Relaxed structures from a DFT study of Zr on Si's site paired with one Si vacancy in ZrSi2 (Cmcm)

They can include metastable forms and reference structures, such as a clean host or a free molecule. Learned potentials proposed many of the starting structures, and made any amorphous part.

A periodic cell (Si62Zr33), relaxed in r2SCAN:
95
Lattice="-7.3756 0 7.3328 -7.3756 0 -7.3328 0 -14.8658 -7.3328" pbc="T T T"
Zr -7.363 -13.293 -13.755
Si -9.236 -14.115 -11.909
Si -5.509 -14.097 -11.928
Si -7.379 -11.152 -11.915
Zr -11.048 -13.309 -10.069
Zr -7.369 -13.288 -10.087
Zr -3.682 -13.285 -10.079
Si -9.229 -11.166 -10.079
Si -5.534 -11.16 -10.075
Si -7.41 -8.22 -10.066
Si -12.902 -14.131 -8.282
Si -9.223 -14.116 -8.293
Si -5.533 -14.096 -8.253
Si -1.835 -14.056 -8.253
Si -11.063 -11.165 -8.258
Si -7.387 -11.158 -8.246
Si -3.687 -11.162 -8.237
Zr -9.238 -9.016 -8.232
Zr -5.543 -9.02 -8.232
Si -7.438 -6.71 -8.2
Zr -7.408 -13.296 -6.456
Si -7.295 -3.7 -6.497
Zr -11.053 -13.298 -6.437
Zr -3.671 -13.322 -6.439
Si -12.9 -11.159 -6.41
Si -9.217 -11.163 -6.412
Si -5.533 -11.193 -6.403
Si -1.846 -11.171 -6.415
Si -7.384 -8.253 -6.401
Si -11.061 -8.17 -6.378
Si -3.689 -8.178 -6.434
Zr -5.527 -5.873 -6.435
Zr -9.23 -5.834 -6.364
Si -8.919 -3.616 -4.697
Si -9.19 -14.108 -4.595
Si -11.064 -11.152 -4.579
Si -7.345 -11.194 -4.584
Si -3.71 -11.197 -4.585
Zr -12.904 -9.012 -4.56
Zr -9.22 -9.017 -4.56
Zr -5.513 -9.027 -4.585
Zr -1.864 -9.026 -4.584
Si -7.322 -6.709 -4.596
Si -3.687 -6.671 -4.584
Si -5.494 -3.711 -4.604
Zr -7.303 -1.521 -4.608
Si -11.062 -6.684 -4.482
Zr -11.046 -4.088 -3.395
Si -5.526 -11.188 -2.759
Si -9.243 -0.868 -2.778
Si -5.516 -0.74 -2.756
Zr -7.394 -13.299 -2.732
Si -9.206 -11.168 -2.74
Si -11.061 -8.257 -2.706
Si -7.34 -8.225 -2.733
Si -3.69 -8.188 -2.737
Zr -13.08 -5.969 -2.714
Zr -9.043 -5.969 -2.713
Zr -5.509 -5.848 -2.737
Zr -1.869 -5.848 -2.734
Si -7.322 -3.7 -2.729
Si -3.688 -3.696 -2.728
Si -11.062 -6.587 -0.967
Si -12.853 -3.726 -1.036
Si -9.27 -3.724 -1.018
Zr -11.09 -1.573 -0.96
Si -7.367 -11.161 -0.921
Zr -9.206 -9.022 -0.898
Zr -5.512 -9.018 -0.896
Si -7.31 -6.713 -0.869
Si -3.689 -6.654 -0.887
Si -5.518 -3.693 -0.891
Si -1.864 -3.688 -0.896
Zr -7.361 -1.545 -0.925
Zr -3.713 -1.538 -0.887
Si -7.367 -8.248 0.933
Zr -9.223 -5.871 0.898
Si -11.063 -3.721 0.883
Si -7.439 -3.696 0.851
Si -3.698 -3.669 0.942
Si -12.886 -0.75 0.898
Si -9.258 -0.765 0.873
Si -1.801 -0.761 0.887
Zr -5.521 -5.842 0.97
Si -5.586 -0.544 1.011
Si -7.429 -6.706 2.739
Si -9.256 -3.71 2.73
Si -5.814 -3.597 2.651
Zr -11.061 -1.562 2.74
Zr -7.475 -1.529 2.725
Zr -3.712 -1.429 2.659
Si -5.536 -0.58 4.432
Si -7.425 -3.696 4.596
Si -9.252 -0.75 4.6
Zr -7.36 -1.547 6.373

A periodic cell (Si62Zr33), relaxed in r2SCAN:
95
Lattice="-7.3756 0 7.3328 -7.3756 0 -7.3328 0 -14.8658 -7.3328" pbc="T T T"
Zr -7.34 -13.3 -13.776
Si -9.183 -14.111 -11.927
Si -5.509 -14.079 -11.921
Si -7.38 -11.156 -11.922
Zr -11.036 -13.292 -10.097
Zr -7.365 -13.288 -10.09
Zr -3.681 -13.283 -10.078
Si -9.226 -11.161 -10.082
Si -5.535 -11.159 -10.075
Si -7.406 -8.217 -10.065
Si -12.898 -14.336 -8.433
Si -9.213 -14.128 -8.282
Si -5.535 -14.068 -8.258
Si -11.07 -11.165 -8.257
Si -1.846 -14.074 -8.238
Si -7.385 -11.157 -8.243
Si -3.688 -11.16 -8.233
Zr -9.237 -9.017 -8.232
Zr -5.544 -9.026 -8.23
Si -7.439 -6.702 -8.2
Zr -11.076 -13.306 -6.458
Si -7.301 -3.702 -6.49
Zr -7.375 -13.3 -6.409
Zr -3.703 -13.321 -6.393
Si -12.901 -11.159 -6.42
Si -9.225 -11.163 -6.414
Si -5.535 -11.168 -6.406
Si -1.838 -11.17 -6.413
Si -11.064 -8.167 -6.38
Si -7.386 -8.244 -6.402
Si -3.688 -8.178 -6.432
Zr -5.529 -5.878 -6.432
Zr -9.233 -5.839 -6.365
Si -8.944 -3.611 -4.697
Si -9.249 -14.084 -4.612
Si -11.062 -11.156 -4.585
Si -7.365 -11.158 -4.583
Si -3.695 -11.165 -4.584
Zr -12.903 -9.013 -4.561
Zr -9.225 -9.012 -4.564
Zr -5.516 -9.015 -4.585
Zr -1.859 -9.021 -4.584
Si -7.329 -6.701 -4.594
Si -3.687 -6.668 -4.584
Si -5.496 -3.713 -4.604
Zr -7.302 -1.523 -4.609
Si -11.069 -6.674 -4.483
Si -5.557 -14.319 -4.434
Zr -11.085 -4.049 -3.358
Zr -7.405 -13.284 -2.759
Si -9.3 -0.849 -2.788
Si -9.214 -11.161 -2.746
Si -5.527 -11.164 -2.75
Si -11.064 -8.252 -2.707
Si -7.349 -8.217 -2.734
Si -3.686 -8.185 -2.738
Zr -13.075 -5.977 -2.706
Zr -9.058 -5.963 -2.715
Zr -5.511 -5.851 -2.736
Zr -1.864 -5.848 -2.736
Si -7.323 -3.705 -2.738
Si -3.692 -3.702 -2.735
Si -5.516 -0.722 -2.748
Si -11.063 -6.59 -0.961
Si -12.855 -3.704 -1.041
Si -9.275 -3.727 -1.016
Si -7.359 -11.157 -0.918
Zr -9.207 -9.024 -0.897
Zr -5.514 -9.011 -0.9
Si -7.317 -6.705 -0.871
Si -3.687 -6.651 -0.889
Si -5.52 -3.695 -0.901
Si -1.854 -3.692 -0.902
Zr -11.059 -1.578 -0.915
Zr -7.38 -1.554 -0.943
Zr -3.687 -1.548 -0.906
Si -7.453 -3.702 0.846
Si -7.365 -8.242 0.932
Zr -9.224 -5.877 0.902
Si -11.066 -3.721 0.89
Si -3.685 -3.677 0.94
Si -9.249 -0.77 0.886
Si -1.795 -0.786 0.887
Si -12.889 -0.707 0.884
Si -5.576 -0.716 0.906
Zr -5.522 -5.838 0.966
Si -5.824 -3.592 2.64
Zr -3.669 -1.433 2.621
Si -7.425 -6.699 2.739
Si -9.26 -3.711 2.727
Zr -11.064 -1.564 2.74
Zr -7.465 -1.522 2.699
Si -7.413 -3.676 4.596
Si -9.195 -0.724 4.582
Zr -7.378 -1.556 6.402

A periodic cell (Si62Zr33), relaxed in r2SCAN:
95
Lattice="-7.3756 0 7.3328 -7.3756 0 -7.3328 0 -14.8658 -7.3328" pbc="T T T"
Zr -7.355 -13.288 -13.748
Si -9.192 -14.118 -11.9
Si -5.514 -14.071 -11.9
Si -7.363 -11.143 -11.919
Zr -11.04 -13.274 -10.083
Zr -7.358 -13.283 -10.083
Zr -3.659 -13.289 -10.083
Si -5.522 -11.151 -10.083
Si -9.196 -11.145 -10.083
Si -7.365 -8.181 -10.083
Si -9.192 -14.118 -8.267
Si -5.514 -14.071 -8.266
Si -1.798 -14.081 -8.269
Si -3.67 -11.142 -8.254
Si -12.871 -14.092 -8.242
Si -11.052 -11.142 -8.243
Si -7.363 -11.143 -8.248
Zr -9.217 -9.013 -8.24
Zr -5.528 -9.014 -8.235
Si -7.391 -6.682 -8.221
Zr -11.03 -13.296 -6.401
Zr -7.355 -13.288 -6.419
Zr -3.654 -13.296 -6.432
Si -12.889 -11.148 -6.425
Si -9.201 -11.147 -6.408
Si -5.513 -11.148 -6.409
Si -1.826 -11.147 -6.426
Si -11.059 -8.21 -6.408
Si -7.383 -8.183 -6.385
Si -3.683 -8.21 -6.426
Zr -9.209 -5.889 -6.389
Zr -5.575 -5.929 -6.311
Si -7.427 -3.741 -6.335
Si -9.174 -14.081 -4.565
Si -5.495 -14.092 -4.591
Si -11.045 -11.142 -4.58
Si -7.361 -11.117 -4.573
Si -3.676 -11.142 -4.59
Zr -12.903 -9.014 -4.599
Zr -9.244 -9.002 -4.598
Zr -5.503 -9.005 -4.605
Zr -1.842 -9.013 -4.594
Si -3.654 -6.681 -4.587
Si -11.107 -6.594 -4.594
Zr -7.371 -1.558 -4.567
Si -9.296 -3.704 -4.523
Si -5.549 -3.722 -4.546
Si -7.395 -6.952 -4.375
Zr -7.334 -13.283 -2.75
Si -9.181 -11.119 -2.751
Si -5.536 -11.114 -2.751
Si -11.034 -8.158 -2.751
Si -3.715 -8.202 -2.751
Zr -12.984 -5.99 -2.751
Zr -5.498 -5.873 -2.751
Zr -1.826 -5.883 -2.751
Zr -9.265 -5.842 -2.751
Si -7.384 -3.734 -2.751
Si -3.666 -3.744 -2.751
Zr -11.645 -3.325 -2.751
Si -9.29 -0.866 -2.751
Si -5.518 -0.762 -2.751
Si -7.395 -6.952 -1.127
Si -9.296 -3.704 -0.978
Si -5.549 -3.722 -0.955
Si -7.361 -11.117 -0.928
Zr -9.244 -9.002 -0.904
Zr -5.503 -9.005 -0.896
Si -3.654 -6.681 -0.914
Si -11.107 -6.594 -0.907
Si -1.819 -3.736 -0.922
Zr -7.371 -1.558 -0.935
Zr -3.662 -1.581 -0.933
Si -13.01 -3.85 -0.651
Zr -11.018 -1.466 -0.727
Zr -5.575 -5.929 0.81
Si -7.427 -3.741 0.834
Si -7.383 -8.183 0.884
Zr -9.209 -5.888 0.888
Si -3.666 -3.753 0.863
Si -5.548 -0.738 0.87
Si -1.767 -0.734 0.867
Si -11.041 -3.754 0.969
Si -12.923 -0.738 0.962
Si -9.143 -0.734 0.965
Si -5.634 -3.849 2.483
Zr -3.643 -1.466 2.558
Si -7.391 -6.682 2.72
Si -9.195 -3.736 2.754
Zr -11.038 -1.581 2.765
Zr -7.312 -1.606 2.767
Si -7.334 -3.765 4.582
Si -9.169 -0.777 4.582
Si -5.409 -0.752 4.582
Zr -7.312 -1.606 6.397

A periodic cell (Si62Zr33), relaxed in r2SCAN:
95
Lattice="-7.3756 0 7.3328 -7.3756 0 -7.3328 0 -14.8658 -7.3328" pbc="T T T"
Zr -7.371 -13.281 -13.768
Si -9.223 -14.121 -11.916
Si -5.53 -14.079 -11.938
Si -7.376 -11.13 -11.933
Zr -11.061 -13.287 -10.101
Zr -7.373 -13.275 -10.1
Zr -3.685 -13.277 -10.099
Si -9.219 -11.143 -10.106
Si -5.523 -11.132 -10.1
Si -7.383 -8.225 -10.107
Si -12.893 -14.13 -8.285
Si -9.228 -14.13 -8.285
Si -5.529 -14.07 -8.265
Si -1.841 -14.07 -8.265
Si -11.061 -11.145 -8.27
Si -7.369 -11.134 -8.268
Si -3.685 -11.119 -8.266
Zr -9.223 -9.012 -8.261
Zr -5.522 -8.971 -8.275
Si -7.358 -6.712 -8.261
Si -3.685 -7.904 -6.579
Zr -11.061 -13.287 -6.437
Zr -7.375 -13.281 -6.435
Zr -3.685 -13.284 -6.433
Si -12.904 -11.142 -6.43
Si -9.217 -11.142 -6.43
Si -5.522 -11.135 -6.441
Si -1.848 -11.135 -6.441
Si -11.061 -8.165 -6.432
Si -7.37 -8.241 -6.431
Zr -9.209 -5.865 -6.449
Si -7.394 -3.698 -6.418
Zr -5.629 -5.864 -6.301
Si -9.216 -14.079 -4.605
Si -5.523 -14.121 -4.583
Si -11.061 -11.131 -4.591
Si -7.37 -11.13 -4.6
Si -3.685 -11.139 -4.608
Zr -12.878 -8.982 -4.587
Zr -9.243 -8.982 -4.587
Zr -5.503 -8.994 -4.621
Zr -1.867 -8.994 -4.621
Si -7.352 -6.722 -4.609
Si -3.685 -6.699 -4.558
Si -11.061 -6.596 -4.597
Si -9.197 -3.688 -4.622
Si -5.526 -3.687 -4.585
Zr -7.359 -1.534 -4.602
Zr -13.091 -5.869 -2.9
Zr -9.03 -5.869 -2.9
Zr -7.373 -13.275 -2.767
Si -9.223 -11.132 -2.767
Si -5.527 -11.143 -2.774
Si -7.362 -8.225 -2.774
Si -3.685 -8.205 -2.75
Si -7.35 -3.692 -2.777
Si -9.265 -0.85 -2.766
Si -5.527 -0.739 -2.765
Zr -5.529 -5.853 -2.749
Zr -1.84 -5.853 -2.749
Si -3.685 -3.709 -2.746
Si -11.061 -7.89 -2.647
Zr -11.06 -5.622 -0.984
Si -13.009 -3.715 -0.975
Si -9.112 -3.714 -0.975
Si -7.377 -11.134 -0.935
Zr -9.224 -8.971 -0.942
Zr -5.522 -9.012 -0.928
Si -7.388 -6.712 -0.928
Si -3.685 -6.668 -0.933
Si -5.51 -3.695 -0.933
Si -1.86 -3.695 -0.933
Zr -11.061 -1.638 -0.886
Zr -7.365 -1.558 -0.938
Zr -3.685 -1.552 -0.927
Si -7.375 -8.241 0.901
Zr -5.536 -5.865 0.884
Si -7.351 -3.698 0.915
Si -3.685 -3.719 0.91
Si -12.902 -0.764 0.899
Si -9.219 -0.764 0.899
Si -5.534 -0.752 0.892
Si -1.836 -0.752 0.892
Zr -9.116 -5.864 1.032
Si -11.061 -3.725 1.014
Si -7.394 -6.722 2.723
Si -9.22 -3.687 2.748
Si -5.549 -3.688 2.711
Zr -11.061 -1.557 2.733
Zr -3.685 -1.561 2.678
Zr -7.387 -1.534 2.731
Si -7.395 -3.692 4.556
Si -5.481 -0.85 4.566
Si -9.219 -0.739 4.568
Zr -7.381 -1.558 6.395

A periodic cell (Si62Zr33), relaxed in r2SCAN:
95
Lattice="-7.3756 0 7.3328 -7.3756 0 -7.3328 0 -14.8658 -7.3328" pbc="T T T"
Zr -7.377 -13.278 -13.755
Si -9.218 -14.08 -11.92
Si -5.53 -14.079 -11.92
Si -7.379 -11.131 -11.92
Zr -11.063 -13.284 -10.086
Zr -7.375 -13.276 -10.085
Zr -3.688 -13.28 -10.088
Si -9.224 -11.143 -10.087
Si -5.508 -11.11 -10.088
Si -7.354 -8.221 -10.083
Si -12.907 -14.085 -8.256
Si -9.219 -14.085 -8.256
Si -5.529 -14.076 -8.255
Si -1.846 -14.076 -8.255
Si -11.063 -11.14 -8.251
Si -3.688 -11.095 -8.268
Si -7.358 -11.12 -8.247
Zr -9.229 -9.006 -8.242
Zr -5.538 -8.984 -8.235
Si -7.372 -6.705 -8.23
Si -3.688 -7.978 -6.542
Zr -11.063 -13.285 -6.423
Zr -7.374 -13.278 -6.422
Zr -3.688 -13.284 -6.422
Si -12.908 -11.143 -6.417
Si -9.218 -11.143 -6.417
Si -5.523 -11.127 -6.436
Si -1.852 -11.127 -6.436
Si -7.367 -8.268 -6.42
Si -11.063 -8.135 -6.376
Zr -9.236 -5.882 -6.382
Si -7.387 -3.713 -6.421
Zr -5.622 -5.875 -6.311
Si -9.221 -14.079 -4.588
Si -5.533 -14.08 -4.587
Si -11.063 -11.118 -4.575
Si -7.372 -11.131 -4.588
Si -3.688 -11.14 -4.593
Zr -12.925 -9.003 -4.606
Zr -9.201 -9.003 -4.606
Zr -5.508 -9.001 -4.601
Zr -1.868 -9.001 -4.601
Si -7.349 -6.739 -4.598
Si -3.688 -6.698 -4.556
Si -9.216 -3.697 -4.606
Si -5.529 -3.702 -4.574
Zr -7.369 -1.55 -4.593
Si -11.063 -6.973 -4.276
Zr -13.09 -5.82 -2.884
Zr -9.037 -5.82 -2.884
Zr -7.376 -13.276 -2.752
Si -9.243 -11.11 -2.755
Si -5.527 -11.143 -2.754
Si -7.397 -8.221 -2.75
Si -11.063 -3.734 -2.832
Si -7.344 -3.694 -2.758
Si -9.217 -0.756 -2.755
Si -5.529 -0.751 -2.754
Si -3.688 -8.19 -2.734
Zr -5.527 -5.864 -2.73
Zr -1.848 -5.864 -2.73
Si -3.688 -3.713 -2.743
Zr -11.063 -5.898 -1.009
Si -7.393 -11.12 -0.915
Zr -9.214 -8.984 -0.902
Zr -5.521 -9.006 -0.909
Si -7.38 -6.705 -0.897
Si -3.688 -6.675 -0.902
Si -12.96 -3.734 -0.932
Si -9.166 -3.734 -0.932
Si -5.521 -3.709 -0.905
Si -1.854 -3.709 -0.905
Zr -11.063 -1.613 -0.925
Zr -7.372 -1.564 -0.918
Zr -3.688 -1.561 -0.921
Si -7.384 -8.268 0.912
Si -11.063 -3.752 0.939
Si -7.364 -3.713 0.912
Si -3.688 -3.721 0.918
Si -12.902 -0.75 0.91
Si -9.224 -0.75 0.91
Si -5.53 -0.748 0.91
Si -1.845 -0.748 0.91
Zr -9.129 -5.875 1.022
Zr -5.515 -5.882 0.951
Si -7.402 -6.739 2.735
Si -5.535 -3.697 2.727
Zr -11.063 -1.569 2.743
Zr -3.687 -1.556 2.745
Zr -7.381 -1.55 2.74
Si -9.222 -3.702 2.759
Si -7.407 -3.694 4.575
Si -9.222 -0.751 4.579
Si -5.534 -0.756 4.577
Zr -7.378 -1.564 6.415

A periodic cell (Si62Zr33), relaxed in r2SCAN:
95
Lattice="-7.3756 0 7.3328 -7.3756 0 -7.3328 0 -14.8658 -7.3328" pbc="T T T"
Zr -7.367 -13.304 -13.735
Si -9.216 -14.098 -11.912
Si -5.524 -14.096 -11.913
Si -7.362 -11.143 -11.899
Zr -11.063 -13.301 -10.075
Zr -7.378 -13.306 -10.079
Zr -3.688 -13.295 -10.074
Si -9.223 -11.162 -10.079
Si -5.533 -11.15 -10.064
Si -7.361 -8.174 -10.096
Si -12.903 -14.101 -8.248
Si -9.223 -14.1 -8.248
Si -5.534 -14.09 -8.247
Si -1.841 -14.089 -8.247
Si -11.063 -11.15 -8.242
Si -7.421 -11.185 -8.236
Si -3.688 -11.14 -8.245
Zr -5.669 -9.121 -8.158
Zr -9.229 -9.009 -8.249
Si -7.361 -6.692 -8.239
Si -3.688 -8.064 -6.532
Zr -5.512 -5.884 -6.457
Zr -11.063 -13.288 -6.407
Zr -7.384 -13.304 -6.403
Zr -3.688 -13.323 -6.403
Si -5.518 -11.192 -6.385
Si -1.857 -11.192 -6.384
Si -12.9 -11.144 -6.389
Si -9.226 -11.144 -6.389
Si -11.063 -8.174 -6.395
Si -7.423 -8.218 -6.386
Zr -9.228 -5.852 -6.406
Si -7.362 -3.722 -6.436
Si -9.227 -14.096 -4.581
Si -5.535 -14.098 -4.579
Si -3.688 -11.163 -4.578
Si -7.39 -11.143 -4.566
Zr -5.523 -9.013 -4.596
Zr -1.853 -9.013 -4.596
Si -3.688 -6.69 -4.607
Si -7.327 -6.65 -4.617
Si -9.233 -3.673 -4.617
Si -5.525 -3.721 -4.612
Zr -7.367 -1.56 -4.599
Si -11.063 -11.12 -4.543
Zr -12.887 -8.98 -4.546
Zr -9.239 -8.98 -4.546
Si -11.063 -6.798 -4.472
Si -7.391 -8.174 -2.763
Si -3.688 -8.183 -2.757
Zr -5.521 -5.855 -2.753
Zr -1.854 -5.855 -2.753
Zr -13.048 -5.744 -2.845
Zr -9.078 -5.743 -2.845
Si -11.063 -3.726 -2.757
Si -7.329 -3.679 -2.767
Si -3.688 -3.714 -2.761
Si -9.217 -0.776 -2.755
Si -5.528 -0.765 -2.754
Zr -7.373 -13.306 -2.746
Si -9.219 -11.15 -2.731
Si -5.528 -11.162 -2.746
Zr -11.063 -7.425 -1.833
Si -7.33 -11.185 -0.903
Zr -5.521 -9.009 -0.917
Si -7.39 -6.692 -0.907
Si -3.688 -6.681 -0.913
Si -12.908 -3.715 -0.939
Si -9.218 -3.715 -0.939
Si -5.528 -3.703 -0.923
Si -1.847 -3.703 -0.923
Zr -11.063 -1.571 -0.928
Zr -7.373 -1.558 -0.923
Zr -3.688 -1.564 -0.926
Zr -9.082 -9.121 -0.825
Si -7.328 -8.218 0.947
Zr -9.239 -5.885 0.876
Zr -5.523 -5.852 0.927
Si -11.063 -3.745 0.873
Si -7.389 -3.722 0.896
Si -3.688 -3.702 0.909
Si -12.9 -0.769 0.911
Si -9.227 -0.769 0.911
Si -5.535 -0.767 0.91
Si -1.841 -0.767 0.91
Si -7.424 -6.65 2.715
Si -9.227 -3.721 2.72
Si -5.518 -3.673 2.716
Zr -11.063 -1.577 2.738
Zr -7.384 -1.56 2.733
Zr -3.688 -1.542 2.734
Si -7.422 -3.679 4.565
Si -9.223 -0.765 4.579
Si -5.534 -0.776 4.578
Zr -7.378 -1.558 6.41

A periodic cell (Si62Zr33), relaxed in r2SCAN:
95
Lattice="-7.3756 0 7.3328 -7.3756 0 -7.3328 0 -14.8658 -7.3328" pbc="T T T"
Zr -7.366 -13.294 -13.768
Si -9.22 -14.134 -11.919
Si -5.541 -14.069 -11.91
Si -7.385 -11.152 -11.928
Zr -11.052 -13.288 -10.092
Zr -7.387 -13.289 -10.092
Zr -3.688 -13.29 -10.092
Si -9.237 -11.161 -10.092
Si -5.54 -11.159 -10.092
Si -7.376 -8.188 -10.092
Si -12.928 -14.314 -8.401
Si -9.221 -14.134 -8.264
Si -5.541 -14.069 -8.274
Si -11.078 -11.162 -8.26
Si -7.385 -11.152 -8.256
Si -3.693 -11.156 -8.253
Zr -9.23 -9.015 -8.256
Zr -5.527 -9.014 -8.26
Si -1.856 -14.078 -8.249
Si -7.389 -6.676 -8.247
Zr -9.215 -5.88 -6.457
Si -7.352 -3.712 -6.455
Zr -11.087 -13.317 -6.446
Zr -7.366 -13.294 -6.415
Zr -3.712 -13.317 -6.404
Si -12.913 -11.162 -6.433
Si -9.228 -11.166 -6.431
Si -5.537 -11.162 -6.418
Si -1.852 -11.166 -6.42
Si -11.066 -8.184 -6.416
Si -7.375 -8.227 -6.432
Si -3.691 -8.184 -6.435
Zr -5.53 -5.87 -6.416
Si -9.132 -3.725 -4.737
Si -9.232 -14.078 -4.601
Si -11.069 -11.156 -4.598
Si -7.375 -11.153 -4.593
Si -3.702 -11.162 -4.59
Zr -12.903 -9.014 -4.591
Zr -9.228 -9.017 -4.598
Zr -5.53 -9.011 -4.596
Zr -1.855 -9.015 -4.594
Si -7.358 -6.684 -4.618
Si -3.695 -6.674 -4.586
Si -11.059 -6.609 -4.564
Si -5.534 -3.708 -4.583
Zr -7.384 -1.561 -4.585
Si -5.553 -14.313 -4.45
Zr -7.403 -13.283 -2.759
Si -9.22 -11.159 -2.759
Si -5.538 -11.159 -2.759
Si -11.063 -8.202 -2.759
Si -7.383 -8.194 -2.759
Si -3.692 -8.206 -2.759
Zr -12.975 -5.897 -2.759
Zr -9.139 -5.938 -2.759
Zr -5.542 -5.859 -2.759
Zr -1.852 -5.86 -2.759
Si -7.392 -3.715 -2.759
Si -3.701 -3.722 -2.759
Zr -10.902 -3.607 -2.759
Si -9.376 -0.841 -2.759
Si -5.544 -0.735 -2.759
Si -11.059 -6.609 -0.954
Si -7.375 -11.153 -0.925
Zr -9.228 -9.017 -0.92
Zr -5.53 -9.011 -0.922
Si -7.358 -6.684 -0.9
Si -3.695 -6.674 -0.932
Si -12.94 -3.686 -0.92
Si -5.534 -3.708 -0.935
Si -1.849 -3.702 -0.942
Zr -7.384 -1.561 -0.933
Zr -3.696 -1.563 -0.941
Si -9.133 -3.725 -0.781
Zr -11.078 -1.488 -0.769
Si -7.376 -8.227 0.914
Zr -9.215 -5.88 0.939
Zr -5.53 -5.87 0.899
Si -11.073 -3.721 0.942
Si -7.352 -3.712 0.938
Si -3.697 -3.721 0.873
Si -9.194 -0.777 0.938
Si -1.819 -0.778 0.876
Si -12.947 -0.698 0.931
Si -5.572 -0.698 0.884
Zr -3.702 -1.488 2.584
Si -7.389 -6.676 2.729
Si -5.564 -3.686 2.734
Zr -7.388 -1.557 2.733
Si -9.225 -3.702 2.757
Zr -11.072 -1.563 2.756
Si -7.384 -3.686 4.574
Si -9.179 -0.737 4.574
Zr -7.388 -1.557 6.414

A periodic cell (Si62Zr33), relaxed in r2SCAN:
95
Lattice="-7.3756 0 7.3328 -7.3756 0 -7.3328 0 -14.8658 -7.3328" pbc="T T T"
Zr -7.363 -13.282 -13.755
Si -9.19 -14.131 -11.89
Si -5.521 -14.05 -11.916
Si -7.366 -11.15 -11.918
Zr -11.061 -13.287 -10.116
Zr -7.341 -13.3 -10.065
Zr -3.687 -13.308 -10.069
Si -9.2 -11.156 -10.096
Si -5.523 -11.16 -10.085
Si -7.363 -8.19 -10.098
Si -9.213 -14.14 -8.309
Si -1.791 -14.065 -8.298
Si -11.051 -11.151 -8.264
Si -7.356 -11.156 -8.26
Si -3.686 -11.155 -8.262
Zr -9.219 -9.014 -8.262
Zr -5.528 -9.01 -8.254
Si -12.877 -14.087 -8.243
Si -7.391 -6.679 -8.235
Si -5.506 -14.358 -8.084
Zr -11.032 -13.294 -6.414
Zr -7.382 -13.279 -6.433
Zr -3.631 -13.28 -6.443
Si -12.891 -11.153 -6.434
Si -9.202 -11.156 -6.43
Si -5.517 -11.159 -6.426
Si -1.83 -11.153 -6.431
Si -11.062 -8.181 -6.423
Si -7.387 -8.22 -6.417
Si -3.684 -8.191 -6.438
Zr -9.233 -5.861 -6.441
Zr -5.551 -5.902 -6.362
Si -7.426 -3.72 -6.371
Si -5.518 -14.278 -4.738
Si -9.195 -14.067 -4.563
Si -11.051 -11.154 -4.584
Si -3.684 -11.151 -4.601
Si -7.359 -11.148 -4.599
Zr -12.902 -9.018 -4.608
Zr -9.231 -9.01 -4.592
Zr -5.527 -9.003 -4.596
Zr -1.84 -9.014 -4.599
Si -7.408 -6.67 -4.586
Si -3.674 -6.68 -4.586
Si -11.096 -6.587 -4.592
Si -9.313 -3.673 -4.56
Si -5.541 -3.702 -4.567
Zr -7.378 -1.55 -4.582
Zr -7.32 -13.293 -2.785
Si -9.212 -11.164 -2.764
Si -5.514 -11.152 -2.771
Si -11.071 -8.173 -2.768
Si -7.389 -8.197 -2.766
Si -3.681 -8.217 -2.765
Zr -12.983 -5.966 -2.759
Zr -5.536 -5.868 -2.772
Zr -1.826 -5.868 -2.769
Zr -9.239 -5.832 -2.769
Si -7.391 -3.706 -2.766
Si -3.67 -3.728 -2.769
Zr -11.636 -3.265 -2.796
Si -9.338 -0.947 -2.786
Si -5.527 -0.71 -2.754
Si -7.406 -6.666 -0.95
Si -3.678 -6.677 -0.95
Si -9.302 -3.675 -0.99
Si -5.542 -3.683 -0.974
Si -1.819 -3.711 -0.959
Zr -3.639 -1.566 -0.985
Zr -7.392 -1.543 -0.978
Si -7.365 -11.144 -0.937
Zr -9.229 -9.009 -0.938
Zr -5.526 -9.009 -0.932
Si -11.089 -6.602 -0.938
Si -12.997 -3.818 -0.692
Zr -11.031 -1.452 -0.713
Zr -5.551 -5.894 0.822
Si -7.418 -3.684 0.828
Si -3.686 -3.704 0.82
Si -1.801 -0.703 0.843
Si -7.383 -8.212 0.886
Zr -9.231 -5.859 0.905
Si -9.098 -0.713 0.949
Si -11.049 -3.731 0.961
Si -12.932 -0.71 0.957
Si -5.62 -3.761 2.437
Zr -3.687 -1.444 2.494
Si -7.385 -6.674 2.703
Si -9.186 -3.707 2.751
Zr -11.04 -1.559 2.758
Zr -7.325 -1.57 2.783
Si -7.326 -3.743 4.559
Si -9.167 -0.78 4.566
Si -5.414 -0.706 4.56
Zr -7.315 -1.584 6.378
